Relaxed structures: P63mc MgTe(10-10) on Fm-3m Mg2Si(111)

2 cells of MgTe(10-10) on 4 of Mg2Si(111), with [1-213] along [10-1]; the film is strained by +4.1% and −1.8% in the plane and −0.8% along its normal. The learned potential PET-MAD placed the film on the substrate, for up to three pairs of terminations. DFT then relaxed up to 6 Å on each side of the interface, with the rest of the substrate held and the rest of the film rigid, and the same atoms of each slab alone.

The interface (76 Mg, 28 Si and 20 Te atoms), relaxed in r2SCAN+rVV10:
124
Lattice="8.9404 0 0 -4.4702 7.7426 0 0 0 56" pbc="T T F"
Mg 0 2.584 6.639
Mg 4.47 2.584 6.639
Mg -2.235 6.455 6.639
Mg 2.235 6.455 6.639
Si 0 0.001 7.318
Si 4.47 0.001 7.318
Si -2.235 3.872 7.318
Si 2.235 3.872 7.318
Mg 2.236 1.291 8.309
Mg 6.707 1.291 8.309
Mg 0.001 5.162 8.309
Mg 4.472 5.162 8.309
Mg 0.001 0.001 10.088
Mg 4.471 0.001 10.088
Mg -2.234 3.872 10.088
Mg 2.236 3.872 10.088
Si 2.236 1.291 11.021
Si 6.706 1.291 11.021
Si 0 5.162 11.021
Si 4.471 5.162 11.021
Mg 0 2.581 11.917
Mg 4.47 2.581 11.917
Mg -2.235 6.452 11.917
Mg 2.235 6.452 11.917
Mg 2.235 1.29 13.742
Mg 6.705 1.29 13.742
Mg 0 5.162 13.742
Mg 4.47 5.162 13.742
Si 0 2.581 14.654
Si 4.47 2.581 14.654
Si -2.235 6.452 14.654
Si 2.235 6.452 14.654
Mg 0 0 15.567
Mg 4.47 0 15.567
Mg -2.235 3.871 15.567
Mg 2.235 3.871 15.567
Mg 0 2.581 17.392
Mg 4.47 2.581 17.392
Mg -2.235 6.452 17.392
Mg 2.235 6.452 17.392
Si 0 0 18.304
Si 4.47 0 18.304
Si -2.235 3.871 18.304
Si 2.235 3.871 18.304
Mg 2.235 1.29 19.217
Mg 6.705 1.29 19.217
Mg 0 5.162 19.217
Mg 4.47 5.162 19.217
Mg 0 0 21.042
Mg 4.47 0 21.042
Mg -2.235 3.871 21.042
Mg 2.235 3.871 21.042
Si 2.235 1.29 21.954
Si 6.705 1.29 21.954
Si 0 5.162 21.954
Si 4.47 5.162 21.954
Mg 0 2.581 22.867
Mg 4.47 2.581 22.867
Mg -2.235 6.452 22.867
Mg 2.235 6.452 22.867
Mg 2.235 1.29 24.692
Mg 6.705 1.29 24.692
Mg 0 5.162 24.692
Mg 4.47 5.162 24.692
Si -0.012 2.587 25.568
Si 4.484 2.572 25.641
Si -2.221 6.444 25.641
Si 2.224 6.458 25.568
Mg 8.932 0.003 26.493
Mg -2.223 3.864 26.529
Mg 2.227 3.875 26.492
Mg 0.012 7.735 26.529
Mg 0.018 2.568 28.27
Mg 2.253 6.439 28.27
Mg 4.457 2.586 28.398
Mg -2.248 6.457 28.398
Si 8.932 0.002 29.177
Si 2.227 3.873 29.177
Si -2.206 3.851 29.373
Si 0.029 7.723 29.373
Mg 6.814 1.224 30.093
Mg 2.121 1.354 30.087
Mg 0.109 5.095 30.094
Mg 4.356 5.225 30.087
Mg -2.21 3.852 32.069
Mg 0.026 7.723 32.07
Te 2.216 1.296 32.83
Te 4.45 5.168 32.829
Te 6.586 1.355 33.383
Te -0.12 5.226 33.383
Mg 2.279 3.84 33.738
Mg -4.426 7.712 33.737
Mg 5.591 1.926 36.069
Mg -1.115 5.797 36.07
Te 3.151 3.337 36.322
Te -3.555 7.209 36.322
Mg 1.077 1.954 37.48
Te -1.38 3.37 37.47
Mg 3.313 5.825 37.48
Te 0.855 7.241 37.47
Mg 4.43 0.018 40.068
Te 1.973 1.435 40.078
Mg 6.665 3.889 40.068
Te 4.208 5.306 40.078
Mg 8.9 0.018 41.393
Te 6.442 1.434 41.383
Mg 2.195 3.89 41.393
Te -0.263 5.306 41.383
Mg 5.547 1.953 43.982
Te 3.09 3.371 43.991
Mg -1.158 5.824 43.982
Te -3.615 7.242 43.991
Mg 1.038 1.974 45.249
Mg 3.273 5.846 45.249
Te -1.41 3.388 45.326
Te 0.825 7.26 45.326
Te 1.888 1.487 47.888
Te 4.123 5.358 47.888
Mg 4.419 0.018 47.996
Mg 6.654 3.889 47.996
Mg 8.42 0.296 48.543
Mg 1.715 4.168 48.543
Te 6.226 1.553 49.407
Te -0.479 5.425 49.407

The strained slab of P63mc MgTe(10-10) alone (20 Mg and 20 Te atoms), relaxed in r2SCAN+rVV10:
40
Lattice="8.9404 0 0 -4.4702 7.7426 0 0 0 30.72" pbc="T T F"
Te 1.784 1.535 6.683
Te 4.019 5.406 6.683
Mg 3.978 0.278 7.547
Mg 6.213 4.149 7.547
Mg 8.917 -0.001 8.093
Mg 2.211 3.871 8.093
Te 6.385 1.469 8.204
Te -0.32 5.34 8.204
Mg 5.534 1.956 10.842
Te 3.088 3.371 10.766
Mg -1.171 5.828 10.842
Te -3.618 7.242 10.766
Mg 1.106 1.935 12.109
Te -1.351 3.351 12.1
Mg 3.341 5.807 12.109
Te 0.884 7.223 12.1
Te 2.001 1.416 14.708
Mg 6.693 3.87 14.698
Te 4.237 5.288 14.708
Mg -0.012 7.742 14.698
Mg 8.929 0 16.023
Te 6.471 1.416 16.013
Mg 2.224 3.871 16.023
Te -0.234 5.287 16.013
Mg 5.576 1.935 18.612
Te 3.119 3.352 18.621
Mg -1.129 5.806 18.612
Te -3.586 7.223 18.621
Mg 1.066 1.956 19.878
Mg 3.301 5.827 19.878
Te -1.381 3.37 19.956
Te 0.854 7.241 19.956
Te 1.917 1.468 22.518
Te 4.152 5.34 22.518
Mg 6.683 3.87 22.626
Mg -0.023 7.742 22.626
Mg 8.449 0.278 23.173
Mg 1.744 4.149 23.173
Te 6.255 1.535 24.037
Te -0.451 5.406 24.037
